Relaxed structures: Cmmm Ta5B6(111) on Pnma SnS(100)

2 cells of Ta5B6(111) on 6 of SnS(100), with [10-1] along [021]; the film is strained by +5.0% and −2.8% in the plane and −0.4% along its normal. The learned potential PET-MAD placed the film on the substrate, for up to three pairs of terminations. DFT then relaxed up to 6 Å on each side of the interface, with the rest of the substrate held and the rest of the film rigid, and the same atoms of each slab alone.

The strained slab of Cmmm Ta5B6(111) alone (72 B and 60 Ta atoms), relaxed in r2SCAN+rVV10:
132
Lattice="7.9245 4.4259 0 -7.9245 8.8518 0 0 0 26.88" pbc="T T F"
B -2.766 5.902 6.958
B 1.196 8.115 6.958
Ta -0.47 6.392 7.072
Ta 3.492 8.605 7.072
B 0.557 4.163 7.233
B 4.52 6.376 7.233
Ta -1.711 3.663 7.264
Ta 2.251 5.875 7.264
B -2.319 7.551 7.689
B 1.643 9.764 7.688
B -3.106 9.104 7.8
B 0.856 11.317 7.8
Ta -4.663 7.136 7.933
Ta -0.701 9.349 7.933
B 1.98 3.547 8.051
B 5.942 5.761 8.052
Ta 0.249 2.004 8.498
Ta 4.211 4.217 8.498
B -6.576 8.48 8.525
B -2.614 10.693 8.525
Ta -4.901 10.209 8.692
Ta -0.939 12.422 8.692
B -0.983 7.245 9.151
B 2.979 9.458 9.152
Ta -2.622 5.481 9.263
Ta 1.34 7.694 9.263
Ta 0.137 4.922 9.427
Ta 4.099 7.135 9.427
B -1.524 3.21 9.523
B 2.438 5.423 9.524
B -5.254 8.221 9.948
B -1.292 10.433 9.948
Ta -2.854 8.517 10.102
Ta 1.109 10.729 10.102
B -4.455 6.593 10.168
B -0.493 8.806 10.168
B -0.198 2.811 10.657
Ta 2.108 3.263 10.717
B 3.764 5.024 10.657
Ta 6.07 5.476 10.717
Ta -7.05 9.305 10.912
Ta -3.088 11.518 10.912
B -4.753 9.745 10.99
B -0.79 11.958 10.99
B -3.134 6.352 11.397
B 0.828 8.565 11.397
Ta -0.818 6.785 11.466
Ta 3.144 8.998 11.466
Ta -2.037 4.004 11.654
B 0.271 4.43 11.733
Ta 1.925 6.217 11.654
B 4.234 6.643 11.733
B -3.437 9.503 12.217
B 0.526 11.716 12.217
Ta -5.019 7.589 12.325
Ta -1.056 9.802 12.325
B -2.649 7.875 12.407
B 1.313 10.087 12.407
B 1.596 4.104 12.922
B 5.558 6.317 12.922
Ta -0.055 2.324 13
Ta 3.907 4.537 13
Ta 2.679 1.747 13.191
Ta 6.641 3.96 13.191
B -6.905 8.832 13.26
B -2.943 11.045 13.26
B -1.333 7.615 13.619
B 2.629 9.828 13.619
Ta -2.991 5.848 13.688
Ta 0.972 8.061 13.688
Ta -0.259 5.27 13.878
Ta 3.703 7.483 13.878
B -1.91 3.491 13.958
B 2.052 5.704 13.958
B -5.589 8.572 14.472
B -1.627 10.785 14.472
Ta -3.221 8.856 14.565
Ta 0.741 11.069 14.565
B -4.815 6.93 14.657
B -0.853 9.143 14.657
B -0.575 3.182 15.148
B 3.387 5.395 15.148
Ta 1.734 3.605 15.221
Ta 5.696 5.818 15.221
Ta 0.511 0.806 15.411
Ta 4.473 3.019 15.411
B -5.105 10.096 15.486
B -1.143 12.309 15.486
B -3.49 6.694 15.886
B 0.472 8.907 15.886
Ta -1.178 7.137 15.96
Ta 2.784 9.35 15.96
Ta -2.422 4.331 16.152
B -0.112 4.765 16.214
Ta 1.541 6.544 16.152
B 3.85 6.978 16.214
B -3.78 9.851 16.7
B 0.182 12.064 16.7
Ta -5.38 7.948 16.775
Ta -1.417 10.161 16.775
B -2.985 8.223 16.907
B 0.978 10.436 16.907
Ta -0.431 2.65 17.443
B 1.233 4.409 17.374
Ta 3.531 4.863 17.443
B 5.196 6.622 17.374
Ta 2.315 2.115 17.617
Ta 6.277 4.328 17.617
B -7.253 9.201 17.729
B -3.291 11.414 17.729
Ta -3.333 6.221 18.17
Ta 0.629 8.434 18.17
B -1.668 7.978 18.298
B 2.294 10.191 18.298
Ta -0.582 5.56 18.359
Ta 3.38 7.773 18.359
B -2.296 3.935 18.722
B 1.667 6.148 18.722
Ta -3.59 9.27 18.933
Ta 0.372 11.482 18.933
B -5.131 7.345 19.055
B -5.925 8.894 19.117
B -1.168 9.558 19.055
B -1.963 11.107 19.117
B -0.877 3.379 19.61
Ta 1.396 3.916 19.631
B 3.085 5.592 19.61
Ta 5.358 6.129 19.631
Ta 0.162 1.189 19.836
Ta 4.124 3.402 19.836
B 2.456 1.67 19.904
B 6.419 3.883 19.904
